Relaxed surfaces of B14As3P11 (R3m)

Miller indices refer to the conventional cell with roughly a = 3.2 Å, c = 111.4 Å. A slab's termination, or an adsorbate's site, needn't be the most stable one. Unless it was free, the lattice is the bulk crystal's, which may come from another functional.

A (0001) slab (3 As, 14 B and 11 P atoms), relaxed in r2SCAN+rVV10 with the first 20 atoms held:
28
Lattice="3.2374 0 0 -1.6187 2.8036 0 0 0 48.9249" pbc="T T F"
As 0 0 12.531
B 1.619 0.935 13.271
P 1.619 0.935 15.236
B 0 0 15.89
P 0 0 17.85
B 0 1.869 18.497
P 0 1.869 20.46
B 1.619 0.935 21.108
P 1.619 0.935 23.071
B 0 0 23.719
P 0 0 25.682
B 0 1.869 26.33
P 0 1.869 28.293
B 1.619 0.935 28.941
P 1.619 0.935 30.905
B 0 0 31.552
P 0 0 33.516
B 0 1.869 34.163
P 0 1.869 36.127
B 1.619 0.935 36.774
As 0 0 6.809
B 1.619 0.935 7.655
As 1.619 0.935 9.72
B 0 0 10.47
P 1.619 0.935 38.749
B 0 0 39.377
P 0 0 41.431
B 0 1.869 41.711

A (0001) slab (3 As, 14 B and 11 P atoms), relaxed in r2SCAN+rVV10 with the first 20 atoms held:
28
Lattice="3.2374 0 0 -1.6187 2.8036 0 0 0 48.9249" pbc="T T F"
As 0 0 12.531
B 1.619 0.935 13.271
P 1.619 0.935 15.236
B 0 0 15.89
P 0 0 17.85
B 0 1.869 18.497
P 0 1.869 20.46
B 1.619 0.935 21.108
P 1.619 0.935 23.071
B 0 0 23.719
P 0 0 25.682
B 0 1.869 26.33
P 0 1.869 28.293
B 1.619 0.935 28.941
P 1.619 0.935 30.905
B 0 0 31.552
P 0 0 33.516
B 0 1.869 34.163
P 0 1.869 36.127
B 1.619 0.935 36.774
As 0 0 6.656
B 1.619 0.935 7.667
As 1.619 0.935 9.699
B 0 0 10.476
P 1.619 0.935 38.749
B 0 0 39.375
P 0 0 41.428
B 0 1.869 41.727

A (11-20) slab (21 As, 98 B and 77 P atoms), relaxed in r2SCAN+rVV10:
196
Lattice="5.6073 0 0 1.8691 37.1371 0 0 0 23.5921" pbc="T T F"
As 5.672 1.944 6.636
As 3.694 4.814 6.58
As 5.743 7.654 6.595
P 5.657 13.082 6.846
P 5.506 36.465 6.821
P 3.845 10.398 6.937
P 1.914 15.646 6.87
P 3.767 18.241 6.873
P 5.618 20.847 6.874
P 1.861 23.456 6.874
P 3.712 26.067 6.874
P 5.562 28.677 6.875
P 1.805 31.284 6.874
P 3.655 33.882 6.867
B 3.988 2.901 7.081
B 5.391 5.743 7.053
B 4.064 8.56 7.143
B 5.321 0.081 7.295
B 5.526 11.241 7.291
B 1.754 13.807 7.347
B 3.614 16.397 7.349
B 5.465 19 7.348
B 1.709 21.609 7.347
B 3.56 24.219 7.346
B 5.41 26.829 7.347
B 1.653 29.437 7.348
B 3.503 32.04 7.348
B 5.356 34.632 7.331
As 2.785 2.067 8.443
B 0.894 2.784 8.396
As 0.959 4.848 8.399
B 2.863 5.573 8.378
As 2.85 7.636 8.423
B 0.964 8.384 8.413
P 1.043 10.338 8.537
B 4.636 37.127 8.532
B 2.884 11.013 8.573
P 2.905 12.957 8.589
B 4.742 13.626 8.589
P 4.769 15.57 8.598
B 0.998 16.234 8.591
P 1.019 18.179 8.596
B 2.854 18.845 8.589
P 2.873 20.79 8.594
B 4.708 21.458 8.588
P 4.726 23.403 8.593
B 6.56 24.07 8.588
P 6.578 26.015 8.593
B 2.805 26.683 8.589
P 2.823 28.627 8.595
B 4.658 29.294 8.59
P 4.676 31.238 8.596
B 6.512 31.906 8.59
P 6.531 33.85 8.592
B 2.761 34.521 8.58
P 2.779 36.469 8.57
As 5.604 2.093 10.114
B 3.718 2.807 10.128
As 3.752 4.869 10.096
B 5.65 5.574 10.115
As 5.666 7.637 10.104
B 3.779 8.363 10.134
B 5.572 0.005 10.185
P 3.807 10.329 10.173
B 5.675 10.988 10.185
P 5.682 12.951 10.182
B 1.935 13.612 10.205
P 1.936 15.575 10.192
B 3.796 16.232 10.208
P 3.793 18.192 10.191
B 5.653 18.847 10.206
P 5.648 20.807 10.19
B 1.9 21.46 10.205
P 1.895 23.419 10.189
B 3.754 24.073 10.205
P 3.748 26.032 10.189
B 5.607 26.686 10.205
P 5.601 28.646 10.19
B 1.853 29.3 10.206
P 1.848 31.261 10.191
B 3.707 31.918 10.205
P 3.704 33.882 10.187
B 5.565 34.539 10.199
P 5.571 36.506 10.17
B 2.778 0.001 11.796
As 2.794 2.091 11.796
B 0.91 2.803 11.796
As 0.956 4.865 11.796
B 2.85 5.571 11.796
As 2.854 7.631 11.796
B 0.97 8.357 11.796
P 1.008 10.323 11.796
B 2.882 10.976 11.796
P 2.882 12.942 11.796
B 4.746 13.598 11.796
P 4.745 15.565 11.796
B 0.999 16.223 11.796
P 0.994 18.187 11.796
B 2.856 18.84 11.796
P 2.85 20.802 11.796
B 4.712 21.454 11.796
P 4.704 23.415 11.796
B 6.566 24.066 11.796
P 6.558 26.028 11.796
B 2.812 26.68 11.796
P 2.804 28.642 11.796
B 4.666 29.296 11.796
P 4.658 31.261 11.796
B 6.52 31.916 11.796
P 6.514 33.884 11.796
B 2.772 34.537 11.796
P 2.776 36.507 11.796
B 5.572 0.005 13.407
P 3.807 10.329 13.419
B 5.675 10.988 13.407
P 5.682 12.951 13.41
B 1.935 13.612 13.387
P 1.936 15.575 13.401
B 3.796 16.232 13.384
P 3.793 18.192 13.401
B 5.653 18.847 13.386
P 5.648 20.807 13.402
B 1.9 21.46 13.387
P 1.895 23.419 13.403
B 3.754 24.073 13.388
P 3.748 26.032 13.403
B 5.607 26.686 13.387
P 5.601 28.646 13.402
B 1.853 29.3 13.386
P 1.848 31.261 13.401
B 3.707 31.918 13.387
P 3.704 33.882 13.405
B 5.565 34.539 13.393
P 5.571 36.506 13.422
As 5.604 2.093 13.478
B 3.718 2.807 13.464
As 3.752 4.869 13.496
B 5.65 5.574 13.478
As 5.666 7.637 13.488
B 3.779 8.363 13.458
B 2.884 11.013 15.02
P 2.905 12.957 15.003
B 4.742 13.626 15.003
P 4.769 15.57 14.994
B 0.998 16.234 15.001
P 1.019 18.179 14.996
B 2.854 18.845 15.003
P 2.873 20.79 14.998
B 4.708 21.458 15.004
P 4.726 23.403 14.999
B 6.56 24.07 15.004
P 6.578 26.015 14.999
B 2.805 26.683 15.004
P 2.823 28.627 14.997
B 4.658 29.294 15.002
P 4.676 31.238 14.997
B 6.512 31.906 15.002
P 6.531 33.85 15
B 2.761 34.521 15.013
P 2.779 36.469 15.022
As 2.785 2.067 15.149
P 1.043 10.338 15.055
B 4.636 37.127 15.06
B 0.894 2.784 15.196
As 0.959 4.848 15.193
B 2.863 5.573 15.215
As 2.85 7.636 15.169
B 0.964 8.384 15.179
B 1.754 13.807 16.245
B 3.614 16.397 16.243
B 5.465 19 16.244
B 1.709 21.609 16.245
B 3.56 24.219 16.246
B 5.41 26.829 16.245
B 1.653 29.437 16.244
B 3.503 32.04 16.244
B 5.321 0.081 16.297
B 5.526 11.241 16.301
B 5.356 34.632 16.261
B 4.064 8.56 16.449
B 3.988 2.901 16.511
B 5.391 5.743 16.539
P 3.845 10.398 16.655
P 5.657 13.082 16.746
P 1.914 15.646 16.722
P 3.767 18.241 16.719
P 5.618 20.847 16.719
P 1.861 23.456 16.719
P 3.712 26.067 16.718
P 5.562 28.677 16.718
P 1.805 31.284 16.718
P 3.655 33.882 16.725
P 5.506 36.465 16.771
As 5.672 1.944 16.956
As 3.694 4.814 17.013
As 5.743 7.654 16.997

A (11-23) slab (21 As, 98 B and 77 P atoms), relaxed in r2SCAN+rVV10 with the first 72 atoms held:
196
Lattice="5.6073 0 0 -0.9345 37.1723 0 0 0 25.1145" pbc="T T F"
As 2.804 7.461 10.537
B 0.935 8.2 10.569
P 0.935 10.163 10.654
B 2.804 10.817 10.683
P 2.804 12.775 10.768
B 4.673 13.422 10.796
P 4.673 15.383 10.882
B 0.935 16.03 10.91
P 0.935 17.991 10.996
B 2.804 18.639 11.024
P 2.804 20.6 11.109
B 4.673 21.247 11.137
P 4.673 23.208 11.223
B 0.935 23.856 11.251
P 0.935 25.817 11.337
B 2.804 26.464 11.365
P 2.804 28.426 11.45
B 4.673 29.073 11.479
P 4.673 31.034 11.564
B 0.935 31.681 11.592
P 0.935 33.643 11.678
B 2.804 34.29 11.706
P 2.804 36.252 11.791
B 4.673 36.887 11.819
As 0 1.805 11.91
B 3.738 2.532 11.942
As 3.738 4.599 12.032
B 0 5.326 12.064
As 0 7.39 12.154
B 3.738 8.13 12.186
P 3.738 10.093 12.271
B 0 10.746 12.3
P 0 12.704 12.385
B 1.869 13.351 12.413
P 1.869 15.312 12.499
B 3.738 15.96 12.527
P 3.738 17.921 12.613
B 0 18.568 12.641
P 0 20.529 12.726
B 1.869 21.177 12.755
P 1.869 23.138 12.84
B 3.738 23.785 12.868
P 3.738 25.747 12.954
B 0 26.394 12.982
P 0 28.355 13.067
B 1.869 29.002 13.096
P 1.869 30.964 13.181
B 3.738 31.611 13.209
P 3.738 33.572 13.295
B 0 34.219 13.323
P 0 36.182 13.409
B 1.869 36.817 13.436
As 2.804 1.734 13.527
B 0.935 2.461 13.559
As 0.935 4.528 13.649
B 2.804 5.256 13.681
As 2.804 7.32 13.771
B 0.935 8.059 13.803
P 0.935 10.022 13.889
B 2.804 10.676 13.917
P 2.804 12.634 14.002
B 4.673 13.281 14.031
P 4.673 15.242 14.116
B 0.935 15.889 14.144
P 0.935 17.85 14.23
B 2.804 18.498 14.258
P 2.804 20.459 14.343
B 4.673 21.106 14.372
P 4.673 23.068 14.457
B 0.935 23.715 14.485
P 0.935 25.676 14.571
B 2.804 26.323 14.599
As 2.841 1.775 6.731
As 0.886 4.73 6.813
As 2.893 7.596 7.003
P 0.101 35.905 7.105
B 1.202 2.789 7.217
B 2.567 5.656 7.339
P 0.983 10.324 7.423
P 2.79 13.015 7.439
B 1.586 37.033 7.37
B 1.207 8.481 7.567
P 4.656 15.588 7.564
P 0.911 18.186 7.676
B 2.663 11.156 7.809
P 2.776 20.788 7.79
P 4.643 23.393 7.903
B 4.494 13.73 7.962
P 0.903 25.999 8.015
B 0.75 16.323 8.07
P 2.763 28.608 8.126
B 2.613 18.923 8.182
P 4.583 31.226 8.195
B 4.478 21.527 8.295
B 0.738 24.131 8.408
P 0.926 33.947 8.428
As 0.015 1.874 8.528
B 3.707 2.593 8.52
B 2.601 26.738 8.523
As 3.747 4.694 8.629
B 0.04 5.432 8.642
B 4.461 29.35 8.624
P 2.87 36.355 8.598
B -0.866 36.929 8.572
B 0.655 31.996 8.654
As 0.004 7.504 8.815
B 2.675 34.503 8.782
B 3.715 8.251 8.852
P 3.786 10.208 9.021
B 0.016 10.886 9.073
P 0.037 12.83 9.164
B 1.872 13.501 9.195
P 1.905 15.442 9.281
B 3.741 16.106 9.307
P 3.772 18.047 9.393
B 0.002 18.712 9.419
P 0.033 20.653 9.506
B 1.87 21.319 9.533
P 1.901 23.261 9.619
B 3.739 23.926 9.645
P 3.769 25.869 9.731
B 0 26.538 9.755
P 0.022 28.485 9.839
B 1.853 29.168 9.852
P 1.856 31.14 9.925
B 3.726 31.754 9.976
P 3.758 33.69 10.077
B -0.012 34.386 10.145
As 2.816 1.891 10.23
P 0.01 36.337 10.216
B 1.869 36.98 10.237
B 0.916 2.583 10.262
As 0.918 4.664 10.329
B 2.817 5.372 10.385
P 2.796 28.297 14.686
B 4.653 28.966 14.698
P 4.648 30.937 14.808
B 0.908 31.567 14.789
P 0.885 33.519 14.887
B 2.754 34.161 14.856
P 2.812 36.104 14.985
B 4.676 36.741 15.028
As 0.019 1.627 15.208
B 3.691 2.309 15.342
As 3.741 4.405 15.378
B 0.053 5.113 15.422
As 0.009 7.197 15.48
B 3.72 7.952 15.515
P 3.789 9.918 15.517
B 0.017 10.603 15.526
P 0.037 12.547 15.605
B 1.872 13.22 15.633
P 1.905 15.162 15.716
B 3.742 15.826 15.748
P 3.774 17.769 15.831
B 0.003 18.434 15.863
P 0.035 20.377 15.946
B 1.872 21.044 15.978
P 1.905 22.988 16.061
B 3.741 23.657 16.092
P 3.773 25.603 16.175
B -0.002 26.28 16.201
P 0.02 28.232 16.28
B 1.852 28.906 16.312
P 1.868 30.861 16.387
B 3.676 31.568 16.446
P 3.649 33.541 16.495
B -0.125 34.126 16.495
B 1.319 2.31 16.597
P -0.035 36.045 16.612
B 1.871 36.254 16.69
B 2.564 5.245 16.751
B 1.215 8.067 16.804
B 2.662 10.756 16.804
B 4.493 13.34 16.88
B 0.75 15.936 16.999
As 2.969 1.329 17.139
P 0.984 9.891 17.117
B 2.615 18.539 17.114
As 0.915 4.22 17.171
B 4.484 21.148 17.228
As 2.897 7.138 17.299
P 2.79 12.578 17.336
B 0.744 23.765 17.339
P 4.656 15.158 17.438
B 2.612 26.391 17.449
B 2.293 34.619 17.398
P 0.913 17.758 17.553
B 4.473 29.035 17.555
P 2.78 20.365 17.666
B 0.734 31.694 17.666
P 4.65 22.976 17.779
P 0.909 25.597 17.885
P 2.773 28.227 17.99
P 4.633 30.876 18.099
P 0.844 33.562 18.144

A (11-26) slab (21 As, 98 B and 77 P atoms), relaxed in r2SCAN+rVV10 with the first 80 atoms held:
196
Lattice="5.6073 0 0 1.8691 37.2779 0 0 0 26.5988" pbc="T T F"
P 5.607 12.668 11.113
P 4.673 31.017 11.087
B 6.542 31.662 11.144
B 1.869 13.313 11.169
P 1.869 15.269 11.339
P 6.542 33.618 11.314
B 3.738 15.914 11.396
B 2.804 34.263 11.37
P 2.804 36.22 11.541
P 3.738 17.87 11.566
B 5.607 18.516 11.622
B 4.673 36.853 11.596
As 2.804 1.659 11.778
B 0.935 2.384 11.841
P 5.607 20.471 11.793
B 1.869 21.117 11.849
As 0.935 4.445 12.021
P 1.869 23.072 12.02
B 2.804 5.17 12.084
B 3.738 23.718 12.076
P 3.738 25.674 12.246
As 2.804 7.229 12.263
B 0.935 7.966 12.328
B 5.607 26.319 12.303
P 0.935 9.923 12.498
P 5.607 28.275 12.473
B 1.869 28.92 12.529
B 2.804 10.575 12.555
P 2.804 12.528 12.725
P 1.869 30.876 12.7
B 4.673 13.173 12.781
B 3.738 31.521 12.756
P 3.738 33.477 12.927
P 4.673 15.128 12.952
B 0.935 15.774 13.008
B 5.607 34.122 12.983
P 0.935 17.729 13.179
B 2.804 18.375 13.235
P 5.607 36.079 13.153
B 1.869 36.712 13.209
As 5.607 1.519 13.39
P 2.804 20.331 13.405
B 3.738 2.243 13.453
B 4.673 20.976 13.462
As 3.738 4.305 13.633
P 4.673 22.932 13.632
B 5.607 5.03 13.696
B 6.542 23.577 13.688
As 5.607 7.088 13.876
B 3.738 7.826 13.94
P 6.542 25.533 13.859
B 2.804 26.179 13.915
P 3.738 9.783 14.111
P 2.804 28.134 14.086
B 4.673 28.78 14.142
B 5.607 10.435 14.168
P 5.607 12.387 14.338
P 4.673 30.735 14.312
B 1.869 13.032 14.394
B 6.542 31.381 14.369
P 6.542 33.337 14.539
P 1.869 14.988 14.564
B 3.738 15.633 14.621
B 2.804 33.982 14.595
P 3.738 17.589 14.791
B 5.607 18.234 14.847
P 2.804 35.939 14.766
B 4.673 36.572 14.821
As 2.804 1.378 15.003
P 5.607 20.19 15.018
B 0.935 2.103 15.066
B 1.869 20.836 15.074
As 0.935 4.164 15.246
P 1.869 22.791 15.245
B 2.804 4.889 15.309
B 3.738 23.437 15.301
As 2.804 6.948 15.488
P 3.738 25.393 15.471
B 5.607 26.038 15.528
B 0.935 7.685 15.553
As 3.589 5.091 6.735
As 5.22 1.777 6.852
As 5.713 7.733 7.094
B 3.887 3.196 7.15
B 5.349 5.793 7.365
B 4.01 8.552 7.712
P 3.783 10.397 7.666
P 5.595 13.079 7.79
P 1.858 15.629 8.032
B 5.464 11.212 8.086
As 2.864 1.871 8.308
P 3.718 18.214 8.258
B 0.809 2.591 8.359
B 1.694 13.758 8.35
P 5.582 20.806 8.485
As 0.898 4.708 8.599
B 3.559 16.337 8.571
B 2.799 5.489 8.665
P 1.84 23.402 8.711
B 5.42 18.927 8.796
As 2.792 7.534 8.918
P 3.706 25.998 8.937
B 0.915 8.286 8.967
B 1.677 21.521 9.021
B 3.543 24.117 9.247
P 5.567 28.598 9.167
P 0.98 10.214 9.259
B 2.821 10.871 9.345
P 1.813 31.194 9.373
P 2.843 12.804 9.516
B 5.407 26.715 9.475
B 4.678 13.469 9.574
P 3.67 33.798 9.592
P 4.712 15.403 9.745
B 1.662 29.311 9.698
B 0.94 16.063 9.799
P 5.539 36.352 9.849
B 3.507 31.915 9.904
P 0.971 17.998 9.969
B 2.807 18.66 10.024
As 5.586 1.81 10.121
B 3.682 2.551 10.119
B 5.372 34.478 10.137
P 2.838 20.595 10.194
B 4.674 21.258 10.25
As 3.701 4.616 10.305
B 7.228 37.058 10.322
B 5.613 5.298 10.394
P 4.705 23.194 10.42
B 6.542 23.857 10.476
As 5.627 7.374 10.573
P 6.573 25.793 10.646
B 3.733 8.098 10.674
B 2.802 26.458 10.701
P 3.74 10.057 10.886
P 2.83 28.395 10.872
B 4.662 29.07 10.929
B 5.604 10.716 10.951
P 0.986 9.628 15.715
P 5.596 28.001 15.698
B 1.847 28.661 15.737
B 2.821 10.301 15.766
P 2.843 12.235 15.934
P 1.84 30.618 15.93
B 4.677 12.904 15.992
B 3.708 31.25 15.95
P 3.715 33.196 16.123
B 5.587 33.836 16.111
P 4.709 14.839 16.16
B 0.938 15.501 16.22
B 4.017 2.126 16.413
P 0.969 17.437 16.387
B 2.806 18.1 16.447
P 5.629 35.77 16.381
B 1.871 36.485 16.408
P 2.838 20.036 16.615
B 5.372 4.919 16.686
B 4.674 20.7 16.675
P 4.705 22.638 16.842
As 0.14 1.267 16.873
B 4.012 7.708 16.89
B 6.541 23.303 16.902
As 3.651 3.985 17.056
B 5.464 10.385 17.05
P 6.571 25.241 17.069
B 2.796 25.912 17.125
B 1.689 12.966 17.244
As 5.718 6.778 17.31
P 3.785 9.507 17.319
P 2.814 27.855 17.288
B 4.646 28.522 17.352
B 3.553 15.554 17.475
P 4.657 30.466 17.516
B 6.475 31.148 17.588
P 5.594 12.181 17.664
B 5.418 18.149 17.703
P 6.45 33.103 17.689
B 2.698 33.647 17.765
P 1.851 14.758 17.88
B 1.677 20.748 17.93
P 2.806 35.598 17.93
P 3.714 17.351 18.108
B 3.543 23.352 18.155
B 4.78 35.584 18.162
P 5.581 19.948 18.334
B 5.406 25.961 18.378
P 1.841 22.548 18.559
B 1.651 28.586 18.595
P 3.704 25.155 18.78
B 3.504 31.21 18.842
B 5.205 34.05 18.844
P 5.561 27.765 19
P 1.795 30.39 19.224
B 7.095 35.811 19.227
P 3.634 33.015 19.426
P 5.535 35.761 20.035

A (1 0 -1 10) slab (12 As, 56 B and 44 P atoms), relaxed in r2SCAN+rVV10 with the first 44 atoms held:
112
Lattice="3.2374 0 0 0 38.2949 0 0 0 25.4779" pbc="T T F"
B 1.619 12.093 10.675
P 1.619 19.517 10.735
B 0 14.853 10.945
As 1.619 3.141 11.001
P 0 22.277 11.004
As 0 6.079 11.225
B 1.619 17.613 11.214
P 1.619 25.037 11.273
B 1.619 1.135 11.506
B 0 20.373 11.483
P 0 27.798 11.542
B 0 4.075 11.729
B 1.619 23.134 11.752
P 1.619 30.558 11.811
B 0 25.894 12.021
P 0 33.318 12.08
B 1.619 28.654 12.29
P 1.619 36.079 12.349
P 0 9.158 12.378
As 0 0.657 12.59
P 1.619 11.921 12.646
B 0 31.414 12.559
B 1.619 34.174 12.828
B 0 7.253 12.857
P 0 14.681 12.915
B 1.619 10.021 13.124
B 0 36.923 13.1
P 1.619 17.441 13.184
B 0 12.777 13.394
P 0 20.201 13.453
As 0 3.826 13.72
B 1.619 15.537 13.663
P 1.619 22.961 13.723
As 1.619 6.763 13.944
B 0 18.297 13.933
P 0 25.722 13.992
B 0 1.819 14.225
B 1.619 21.058 14.202
P 1.619 28.482 14.261
B 1.619 4.76 14.448
B 0 23.818 14.471
P 0 31.242 14.53
B 1.619 26.578 14.74
P 1.619 34.002 14.799
P 0 7.827 6.991
P 1.619 10.584 7.309
B 0 6.131 7.63
P 0 13.344 7.633
B 1.619 8.692 7.682
B 0 11.444 7.945
P 1.619 16.105 7.871
As 0 2.395 8.066
P 0 18.853 8.135
B 1.619 14.21 8.242
As 1.619 5.312 8.395
P 1.619 21.616 8.407
B 0 16.961 8.508
P 0 24.378 8.652
B 1.619 19.721 8.754
B 1.619 3.311 8.924
B 0 0.684 8.996
B 0 22.483 9.024
P 1.619 27.133 8.963
P 0 29.898 9.159
B 1.619 25.234 9.294
B 0 28.007 9.56
P 1.619 32.644 9.556
P 0 35.426 9.581
P 1.619 8.457 9.668
B 1.619 30.743 9.832
As 1.619 38.19 9.794
P 0 11.231 9.942
B 1.619 6.55 10.109
B 0 33.543 10.086
P 1.619 14 10.223
B 0 9.323 10.406
B 1.619 36.194 10.387
P 0 16.758 10.491
B 0 29.34 14.971
P 1.619 9.802 15.147
P 0 36.784 15.066
B 1.619 32.099 15.244
As 1.619 1.388 15.357
P 0 12.6 15.438
B 0 10.719 15.536
B 0 34.873 15.508
B 1.619 7.91 15.661
P 1.619 15.344 15.708
B 1.619 37.651 15.773
B 1.619 13.47 15.855
P 0 18.097 15.977
B 0 16.223 16.127
P 1.619 20.856 16.243
B 1.619 18.98 16.382
P 0 23.613 16.512
As 1.619 4.51 16.597
B 0 21.737 16.653
As 0 7.534 16.849
P 1.619 26.369 16.783
B 0 5.587 16.902
B 1.619 24.494 16.928
P 0 29.131 17.029
B 1.619 2.488 17.098
B 0 27.255 17.179
P 1.619 31.888 17.305
B 1.619 30.01 17.443
P 0 34.653 17.588
B 0 32.773 17.707
P 1.619 37.411 17.805
B 1.619 35.533 17.993
B 0 0.068 18.148
As 0 2.019 18.248
